Relaxed point defects in Hf2AlN (P63/mmc)

Each is one defect in a periodic cell, named by the atoms that it adds and removes. Nearby atoms may have rearranged, and its site needn't be the most stable one. Unless it was free, the lattice is the bulk crystal's, which may come from another functional.

F in place of one N atom (Al18FHf36N17), relaxed in LDA:
72
Lattice="-9.4388 0 0 4.7194 -8.1743 0 0 0 14.0419" pbc="T T T"
N -1.585 -8.173 0.002
N 1.59 -8.173 0.001
N -6.283 -5.461 0.002
N -3.151 -5.461 0.002
N -7.871 -2.711 0.002
N -4.717 -2.723 0.007
N -1.563 -2.711 0.001
F -9.438 0.001 0.001
Hf -4.717 -4.547 1.248
Hf -6.296 -1.812 1.248
Hf -3.138 -1.812 1.249
Hf 0.003 -7.262 1.254
Hf -3.064 -7.219 1.326
Hf 3.07 -7.219 1.325
Hf -1.568 -4.541 1.254
Hf 1.573 -4.541 1.254
Hf 0.003 -1.906 1.325
Al -1.561 -6.351 3.528
Al 1.568 -6.351 3.528
Al -4.717 -6.347 3.523
Al -6.291 -3.632 3.509
Al -3.141 -3.633 3.509
Al 0.003 -3.641 3.528
Al -7.855 -0.912 3.523
Al -4.717 -0.903 3.509
Al -1.577 -0.911 3.523
Hf -3.143 -7.264 5.766
Hf 0.005 -7.263 5.771
Hf 3.152 -7.264 5.767
Hf -4.715 -4.537 5.773
Hf -1.568 -4.539 5.771
Hf 1.578 -4.539 5.77
Hf -6.286 -1.815 5.773
Hf -3.144 -1.815 5.772
Hf 0.004 -1.813 5.767
N -4.715 -8.172 7.022
N -1.57 -8.172 7.022
N 1.579 -8.172 7.022
N -6.287 -5.448 7.022
N -3.142 -5.448 7.022
N 0.005 -5.447 7.019
N -7.862 -2.721 7.022
N -4.715 -2.722 7.026
N -1.568 -2.721 7.022
Hf -4.715 -6.357 8.278
Hf -1.567 -6.354 8.271
Hf 1.576 -6.354 8.272
Hf -6.288 -3.63 8.273
Hf -3.142 -3.63 8.274
Hf 0.005 -3.633 8.272
Hf -7.862 -0.905 8.278
Hf -4.715 -0.906 8.274
Hf -1.568 -0.905 8.277
Al -3.135 -7.26 10.521
Al 0.002 -7.267 10.535
Al 3.143 -7.26 10.521
Al -4.716 -4.529 10.517
Al -1.573 -4.539 10.535
Al 1.58 -4.538 10.535
Al -6.28 -1.819 10.517
Al -3.151 -1.82 10.517
Al 0.003 -1.823 10.521
Hf -4.717 -6.265 12.719
Hf -7.784 -0.953 12.719
Hf -1.649 -0.952 12.72
Hf -1.577 -6.36 12.797
Hf 1.582 -6.36 12.796
Hf -6.288 -3.63 12.791
Hf -3.146 -3.63 12.791
Hf 0.003 -3.625 12.796
Hf -4.717 -0.91 12.791
N 0.002 -5.448 14.038
